Relaxed crystal structures

Cs2GeO2 (P-1), relaxed in r2SCAN+rVV10:
{"group": "P-1", "cell": {"a": 7.348, "b": 7.606, "c": 10.768, "alpha": 74.48, "beta": 72.83, "gamma": 62.66}, "sites": [["Cs", "2i", -0.0089, 0.2692, 0.4685], ["Cs", "2i", 0.0297, 0.018, 0.1852], ["Cs", "2i", 0.4647, 0.915, 0.8696], ["Cs", "2i", 0.4766, 0.4684, 0.7794], ["Ge", "2i", 0.06, 0.5463, 0.0978], ["Ge", "2i", 0.4837, 0.1734, 0.5388], ["O", "2i", 0.1701, 0.3355, 0.9912], ["O", "2i", 0.2074, 0.6926, 0.0157], ["O", "2i", 0.3193, 0.907, 0.3658], ["O", "2i", 0.3689, -0.0283, 0.6072]]}

K2SnO2 (P-1), relaxed in r2SCAN+rVV10:
{"group": "P-1", "cell": {"a": 7.138, "b": 7.432, "c": 9.762, "alpha": 76.11, "beta": 70.37, "gamma": 60.85}, "sites": [["K", "2i", -0.0043, 0.2456, 0.4924], ["K", "2i", 0.0183, 0.0472, 0.1757], ["K", "2i", 0.4611, 0.927, 0.8649], ["K", "2i", 0.4965, 0.4354, 0.8124], ["Sn", "2i", 0.0475, 0.5555, 0.1267], ["Sn", "2i", 0.4885, 0.2062, 0.5268], ["O", "2i", 0.1959, 0.3102, 0.9899], ["O", "2i", 0.219, 0.7152, 0.0173], ["O", "2i", 0.2975, 0.9031, 0.3492], ["O", "2i", 0.3241, 0.0179, 0.625]]}

Na2SnO2 (P-1), relaxed in r2SCAN+rVV10:
{"group": "P-1", "cell": {"a": 6.587, "b": 6.861, "c": 8.672, "alpha": 74.39, "beta": 68.31, "gamma": 60.49}, "sites": [["Na", "2i", 0.0058, 0.2243, 0.4938], ["Na", "2i", 0.0244, 0.0421, 0.1621], ["Na", "2i", 0.4657, 0.9372, 0.8596], ["Na", "2i", 0.5045, 0.4113, 0.8301], ["Sn", "2i", 0.0407, 0.5553, 0.1476], ["Sn", "2i", 0.5021, 0.2275, 0.503], ["O", "2i", 0.213, 0.2888, 0.9898], ["O", "2i", 0.2334, 0.7257, 0.0092], ["O", "2i", 0.2832, 0.898, 0.3445], ["O", "2i", 0.2916, 0.0526, 0.6389]]}

Na2PbO2 (P-1), relaxed in r2SCAN+rVV10:
{"group": "P-1", "cell": {"a": 6.717, "b": 6.966, "c": 8.707, "alpha": 74.62, "beta": 68.37, "gamma": 60.37}, "sites": [["Na", "2i", 0.0176, 0.2043, 0.4942], ["Na", "2i", 0.0302, 0.0406, 0.1539], ["Na", "2i", 0.4679, 0.9451, 0.8575], ["Na", "2i", 0.4999, 0.4012, 0.8453], ["Pb", "2i", 0.0356, 0.5621, 0.1566], ["Pb", "2i", 0.5004, 0.2394, 0.4944], ["O", "2i", 0.2202, 0.2746, 0.992], ["O", "2i", 0.2429, 0.7277, -0.0016], ["O", "2i", 0.277, 0.8941, 0.3441], ["O", "2i", 0.2808, 0.0613, 0.6457]]}
